Relaxed structures: Fm-3m NaBr(110) on P63/mmc SrAgP(10-10)

6 cells of NaBr(110) on 4 of SrAgP(10-10), with [1-10] along [0001]; the film is strained by −0.5% and −0.9% in the plane and +0.7% along its normal. The learned potential PET-MAD placed the film on the substrate, for up to three pairs of terminations. DFT then relaxed up to 6 Å on each side of the interface, with the rest of the substrate held and the rest of the film rigid, and the same atoms of each slab alone.

The interface (48 Ag, 54 Br, 54 Na, 48 P and 48 Sr atoms), relaxed in r2SCAN+rVV10:
252
Lattice="0 8.2512 0 -17.5759 0 0 0 0 56" pbc="T T F"
Ag -15.378 6.186 6.95
Ag -10.984 6.186 6.95
Ag -6.59 6.186 6.95
Ag -2.196 6.186 6.95
P -13.18 6.184 7.932
P -8.787 6.184 7.932
P -4.393 6.184 7.932
P 0.001 6.184 7.932
Sr -15.375 0.007 9.262
Sr -10.981 0.007 9.262
Sr -6.587 0.007 9.262
Sr -2.193 0.007 9.262
Sr -15.378 4.12 9.26
Sr -10.985 4.12 9.26
Sr -6.59 4.12 9.26
Sr -2.196 4.12 9.26
P -13.182 2.064 10.361
P -8.789 2.064 10.361
P -4.394 2.064 10.361
P -0.001 2.064 10.361
Ag -13.184 6.186 10.463
Ag -8.79 6.186 10.463
Ag -4.396 6.186 10.463
Ag -0.002 6.186 10.463
Ag -15.377 2.063 11.725
Ag -10.983 2.063 11.725
Ag -6.589 2.063 11.725
Ag -2.195 2.063 11.725
P -15.381 6.192 11.725
P -10.987 6.192 11.725
P -6.593 6.192 11.725
P -2.199 6.192 11.725
Sr -13.182 0 12.989
Sr -8.788 0 12.989
Sr -4.394 0 12.989
Sr 0 0 12.989
Sr -13.182 4.126 12.989
Sr -8.788 4.126 12.989
Sr -4.394 4.126 12.989
Sr 0 4.126 12.989
P -15.379 2.063 14.258
P -10.985 2.063 14.258
P -6.591 2.063 14.258
P -2.197 2.063 14.258
Ag -15.379 6.188 14.258
Ag -10.985 6.188 14.258
Ag -6.591 6.188 14.258
Ag -2.197 6.188 14.258
Ag -13.182 2.063 15.526
Ag -8.788 2.063 15.526
Ag -4.394 2.063 15.526
Ag 0 2.063 15.526
P -13.182 6.188 15.526
P -8.788 6.188 15.526
P -4.394 6.188 15.526
P 0 6.188 15.526
Sr -15.379 0 16.795
Sr -10.985 0 16.795
Sr -6.591 0 16.795
Sr -2.197 0 16.795
Sr -15.379 4.126 16.795
Sr -10.985 4.126 16.795
Sr -6.591 4.126 16.795
Sr -2.197 4.126 16.795
P -13.182 2.063 18.063
P -8.788 2.063 18.063
P -4.394 2.063 18.063
P 0 2.063 18.063
Ag -13.182 6.188 18.063
Ag -8.788 6.188 18.063
Ag -4.394 6.188 18.063
Ag 0 6.188 18.063
Ag -15.379 2.063 19.331
Ag -10.985 2.063 19.331
Ag -6.591 2.063 19.331
Ag -2.197 2.063 19.331
P -15.379 6.188 19.331
P -10.985 6.188 19.331
P -6.591 6.188 19.331
P -2.197 6.188 19.331
Sr -13.182 0 20.6
Sr -8.788 0 20.6
Sr -4.394 0 20.6
Sr 0 0 20.6
Sr -13.182 4.126 20.6
Sr -8.788 4.126 20.6
Sr -4.394 4.126 20.6
Sr 0 4.126 20.6
P -15.379 2.063 21.868
P -10.985 2.063 21.868
P -6.591 2.063 21.868
P -2.197 2.063 21.868
Ag -15.379 6.188 21.868
Ag -10.985 6.188 21.868
Ag -6.591 6.188 21.868
Ag -2.197 6.188 21.868
Ag -13.182 2.063 23.137
Ag -8.788 2.063 23.137
Ag -4.394 2.063 23.137
Ag 0 2.063 23.137
P -13.182 6.188 23.137
P -8.788 6.188 23.137
P -4.394 6.188 23.137
P 0 6.188 23.137
Sr -15.379 0 24.405
Sr -10.985 0 24.405
Sr -6.591 0 24.405
Sr -2.197 0 24.405
Sr -15.379 4.126 24.405
Sr -10.985 4.126 24.405
Sr -6.591 4.126 24.405
Sr -2.197 4.126 24.405
P -8.787 2.065 25.6
Ag -8.787 6.188 25.619
P -13.214 2.062 25.663
P -4.363 2.062 25.666
P 0 2.066 25.73
Ag -13.201 6.189 25.675
Ag -4.375 6.189 25.676
Ag 0 6.202 25.711
Ag -10.987 2.064 26.805
Ag -6.589 2.064 26.813
Ag -15.383 2.049 27.021
Ag -2.192 2.049 27.022
P -10.982 6.191 26.98
P -6.594 6.19 26.983
P -15.367 6.194 27.062
P -2.208 6.195 27.064
Sr -8.79 4.153 28.009
Sr -8.79 8.227 28.003
Sr -13.123 0.004 28.173
Sr -4.452 0.003 28.176
Sr -13.135 4.123 28.173
Sr -4.441 4.123 28.176
Sr -17.574 4.15 28.242
Sr -17.573 8.198 28.331
P -10.945 2.07 29.257
P -6.633 2.067 29.269
P -15.28 2.105 29.58
P -2.289 2.106 29.582
Ag -8.792 2.057 30.249
Ag -17.572 2.07 30.553
Ag -13.01 2.056 30.575
Ag -4.559 2.057 30.575
Br -17.562 7.457 31.543
Na -14.861 0.102 32.13
Na -2.684 0.101 32.127
Na -14.762 3.985 32.242
Na -2.774 3.976 32.229
Br -11.852 8.137 32.247
Br -11.818 4.16 32.308
Br -5.717 4.16 32.313
Br -5.683 8.132 32.252
Na -8.76 4.078 32.438
Na -8.748 8.238 32.407
Br -17.556 3.971 32.564
Na -11.745 2.006 34.262
Na -5.787 2.005 34.267
Br -14.706 6.182 34.274
Na -11.786 6.17 34.344
Br -8.766 6.166 34.344
Br -2.831 6.178 34.273
Br -14.689 1.971 34.356
Br -8.766 2.019 34.371
Br -2.846 1.969 34.354
Na -17.557 6.159 34.355
Na -5.747 6.167 34.352
Na -17.556 2.054 34.582
Na -14.623 4.106 36.427
Br -11.703 4.082 36.437
Br -5.83 4.08 36.44
Na -2.909 4.104 36.427
Br -11.691 8.221 36.446
Br -5.843 8.22 36.447
Br -17.555 4.12 36.532
Na -8.767 4.093 36.476
Br -17.555 8.188 36.454
Na -14.606 8.188 36.457
Na -8.768 8.213 36.485
Na -2.928 8.186 36.456
Na -17.555 2.026 38.556
Br -14.625 2.026 38.556
Na -11.696 2.026 38.556
Br -8.767 2.026 38.556
Na -5.837 2.026 38.556
Br -2.908 2.026 38.556
Na -17.555 6.151 38.556
Br -14.625 6.151 38.556
Na -11.696 6.151 38.556
Br -8.767 6.151 38.556
Na -5.837 6.151 38.556
Br -2.908 6.151 38.556
Br -17.555 4.088 40.653
Na -14.625 4.088 40.653
Br -11.696 4.088 40.653
Na -8.767 4.088 40.653
Br -5.837 4.088 40.653
Na -2.908 4.088 40.653
Br -17.555 8.214 40.653
Na -14.625 8.214 40.653
Br -11.696 8.214 40.653
Na -8.767 8.214 40.653
Br -5.837 8.214 40.653
Na -2.908 8.214 40.653
Na -17.555 2.026 42.75
Br -14.625 2.026 42.75
Na -11.696 2.026 42.75
Br -8.767 2.026 42.75
Na -5.837 2.026 42.75
Br -2.908 2.026 42.75
Na -17.555 6.151 42.75
Br -14.625 6.151 42.75
Na -11.696 6.151 42.75
Br -8.767 6.151 42.75
Na -5.837 6.151 42.75
Br -2.908 6.151 42.75
Na -14.628 4.09 44.814
Na -8.77 4.09 44.814
Na -2.911 4.09 44.814
Na -14.628 8.215 44.814
Na -8.77 8.215 44.814
Na -2.911 8.215 44.814
Br -17.555 4.088 44.865
Br -11.696 4.088 44.865
Br -5.838 4.088 44.865
Br -17.555 8.213 44.865
Br -11.696 8.213 44.865
Br -5.838 8.213 44.865
Br -14.623 2.027 46.906
Br -8.765 2.027 46.906
Br -2.906 2.027 46.906
Br -14.623 6.152 46.906
Br -8.765 6.152 46.906
Br -2.906 6.152 46.906
Na -17.55 2.029 47.036
Na -11.691 2.029 47.036
Na -5.833 2.029 47.036
Na -17.55 6.155 47.036
Na -11.691 6.155 47.036
Na -5.833 6.155 47.036
Na -14.624 4.09 48.856
Na -8.765 4.09 48.856
Na -2.907 4.09 48.856
Na -14.624 8.215 48.856
Na -8.765 8.215 48.856
Na -2.907 8.215 48.856
Br -17.552 4.088 49.089
Br -11.693 4.088 49.089
Br -5.834 4.088 49.089
Br -17.552 8.213 49.089
Br -11.693 8.213 49.089
Br -5.834 8.213 49.089

The strained slab of Fm-3m NaBr(110) alone (54 Br and 54 Na atoms), relaxed in r2SCAN+rVV10:
108
Lattice="0 8.2512 0 -17.5759 0 0 0 0 30.24" pbc="T T F"
Br -17.556 4.088 6.685
Br -11.697 4.093 6.684
Br -5.839 4.093 6.684
Br -17.552 8.214 6.688
Br -11.694 8.22 6.683
Br -5.835 8.22 6.683
Na -14.631 4.101 6.909
Na -8.772 4.099 6.907
Na -2.911 4.1 6.909
Na -14.627 8.224 6.91
Na -8.766 8.224 6.907
Na -2.906 8.224 6.909
Na -17.554 2.032 8.744
Na -11.694 2.034 8.726
Na -5.838 2.033 8.726
Na -17.554 6.157 8.725
Na -11.695 6.159 8.726
Na -5.837 6.159 8.726
Br -14.623 2.036 8.865
Br -8.768 2.035 8.865
Br -2.912 2.036 8.865
Br -14.625 6.161 8.865
Br -8.768 6.161 8.864
Br -2.909 6.162 8.865
Br -17.554 4.096 10.911
Br -11.695 4.096 10.914
Br -5.838 4.097 10.914
Br -17.555 8.222 10.915
Br -11.695 8.221 10.914
Br -5.838 8.221 10.913
Na -14.622 4.099 10.96
Na -8.767 4.099 10.96
Na -2.911 4.098 10.96
Na -14.623 8.224 10.96
Na -8.767 8.224 10.96
Na -2.91 8.224 10.96
Na -17.554 2.034 13.025
Br -14.624 2.034 13.025
Na -11.695 2.034 13.025
Br -8.766 2.034 13.025
Na -5.836 2.034 13.025
Br -2.907 2.034 13.025
Na -17.554 6.16 13.025
Br -14.624 6.16 13.025
Na -11.695 6.16 13.025
Br -8.766 6.16 13.025
Na -5.836 6.16 13.025
Br -2.907 6.16 13.025
Br -17.554 4.097 15.121
Na -14.624 4.097 15.121
Br -11.695 4.097 15.121
Na -8.766 4.097 15.121
Br -5.836 4.097 15.121
Na -2.907 4.097 15.121
Br -17.554 8.223 15.121
Na -14.624 8.223 15.121
Br -11.695 8.223 15.121
Na -8.766 8.223 15.121
Br -5.836 8.223 15.121
Na -2.907 8.223 15.121
Na -17.554 2.034 17.218
Br -14.624 2.034 17.218
Na -11.695 2.034 17.218
Br -8.766 2.034 17.218
Na -5.836 2.034 17.218
Br -2.907 2.034 17.218
Na -17.554 6.16 17.218
Br -14.624 6.16 17.218
Na -11.695 6.16 17.218
Br -8.766 6.16 17.218
Na -5.836 6.16 17.218
Br -2.907 6.16 17.218
Br -17.554 4.096 19.334
Na -14.627 4.098 19.282
Br -11.695 4.096 19.334
Na -8.768 4.098 19.282
Br -5.837 4.096 19.334
Na -2.91 4.098 19.282
Br -17.554 8.222 19.334
Na -14.627 8.224 19.282
Br -11.695 8.222 19.334
Na -8.768 8.224 19.282
Br -5.837 8.222 19.334
Na -2.91 8.224 19.282
Br -14.622 2.035 21.374
Br -8.764 2.035 21.374
Br -2.905 2.035 21.374
Br -14.622 6.161 21.374
Br -8.764 6.161 21.374
Br -2.905 6.161 21.374
Na -17.549 2.038 21.505
Na -11.69 2.038 21.505
Na -5.832 2.038 21.505
Na -17.549 6.163 21.505
Na -11.69 6.163 21.505
Na -5.832 6.163 21.505
Na -14.623 4.098 23.324
Na -8.764 4.098 23.324
Na -2.906 4.098 23.324
Na -14.623 8.224 23.324
Na -8.764 8.224 23.324
Na -2.906 8.224 23.324
Br -17.551 4.096 23.557
Br -11.692 4.096 23.557
Br -5.833 4.096 23.557
Br -17.551 8.222 23.557
Br -11.692 8.222 23.557
Br -5.833 8.222 23.557
